Relaxed structures from a DFT study of the etch step H(g) → H (on the site's neighbour Si), with the surface's Ge-Si parted (the first reaction of H• near the Si-Si back bond of (*GeF)(*Si)2SiF) on Si0.5Ge0.5(100)-(2×1), with one F on each dimer atom

They can include metastable forms, forms that only their symmetry keeps from distorting, and reference structures, such as a clean host or a free molecule. Many lattices were held, and may come from another functional. Learned potentials proposed many of the starting structures, and made any amorphous part.

A slab (8 F, 28 Ge, 17 H and 28 Si atoms, net moment 1 μB), relaxed in r2SCAN+rVV10 with the first 32 atoms held:
81
Lattice="11.0667 0 0 0 11.0667 0 0 0 25" pbc="T T F"
H 3.598 0.842 6.015
H 9.121 0.841 6.005
H 4.704 1.916 6.021
H 10.257 1.954 6.036
H 0.807 3.582 6.037
H 6.372 3.599 6.016
H 1.93 4.685 6.029
H 7.483 4.721 6.046
H 9.133 6.326 6.044
H 3.584 6.371 6
H 4.724 7.489 6.036
H 10.237 7.505 6.044
H 0.831 9.102 6.049
H 6.342 9.119 6.042
H 1.928 10.234 6.016
H 7.467 10.225 6.018
Ge 2.767 0 6.959
Ge 8.3 0 6.959
Si 0 2.767 6.959
Ge 5.533 2.767 6.959
Ge 2.767 5.533 6.959
Si 8.3 5.533 6.959
Si 0 8.3 6.959
Si 5.533 8.3 6.959
Si 1.383 1.383 8.343
Ge 6.917 1.383 8.343
Si 4.15 4.15 8.343
Ge 9.683 4.15 8.343
Si 1.383 6.917 8.343
Si 6.917 6.917 8.343
Ge 4.15 9.683 8.343
Ge 9.683 9.683 8.343
Si 2.722 2.808 9.667
Si 0.052 5.518 9.706
Ge 5.538 5.53 9.725
Si 8.259 8.297 9.684
Si 5.555 11.05 9.726
Ge 0.005 0.042 9.765
Ge 8.331 2.734 9.797
Ge 2.743 8.281 9.752
Ge 4.111 1.393 10.994
Ge 9.655 6.906 11.01
Si 1.366 4.128 11.122
Si 6.933 4.16 11.076
Si 1.385 9.708 11.096
Si 9.722 1.385 11.232
Ge 4.16 6.922 11.215
Ge 6.925 9.658 11.171
Ge 5.505 2.804 12.392
Si 8.276 5.53 12.383
Ge 11.03 8.335 12.423
Si 2.775 11.062 12.384
Si 0.04 2.761 12.558
Ge 2.715 5.503 12.598
Si 5.544 8.303 12.626
Ge 8.362 11.04 12.645
Si 1.432 1.298 13.818
Si 6.972 6.848 13.84
Si 4.12 9.765 13.837
Ge 6.82 1.417 13.907
Ge 9.661 4.211 13.862
Ge 4.196 4.131 13.984
Ge 1.285 6.967 13.968
Si 9.449 9.964 14.544
Si 5.015 0.441 15.124
Ge 3.261 2.176 15.116
Ge 7.752 3.321 15.112
Si 6.05 5.113 15.138
Ge 8.795 7.724 15.149
Ge 2.27 8.89 15.085
Si 10.54 6.009 15.165
Si 0.552 10.648 15.173
H 8.68 10.675 15.632
F 5.41 0.009 16.607
F 5.699 5.542 16.631
F 0.459 0.071 16.693
F 2.755 2.555 16.745
F 8.216 2.9 16.745
F 10.877 5.579 16.661
F 2.754 8.518 16.724
F 8.211 7.86 16.8
